Relaxed crystal structures

Hf2Nb2C3 (R-3m), relaxed in PBEsol:
{"group": "R-3m", "cell": {"a": 3.197, "c": 30.625}, "sites": [["Hf", "6c", 0, 0, 0.2905], ["Nb", "6c", 0, 0, 0.1267], ["C", "3a", 0, 0, 0], ["C", "6c", 0, 0, 0.4225]]}

Hf2Nb2C3 (C2/m), relaxed in PBEsol:
{"group": "C2/m", "cell": {"a": 10.723, "b": 3.216, "c": 5.475, "beta": 102.92}, "sites": [["Hf", "4i", 0.3789, 0, 0.1322], ["Nb", "4i", 0.1382, 0, 0.3587], ["C", "2a", 0, 0, 0], ["C", "4i", 0.2504, 0, 0.7485]]}
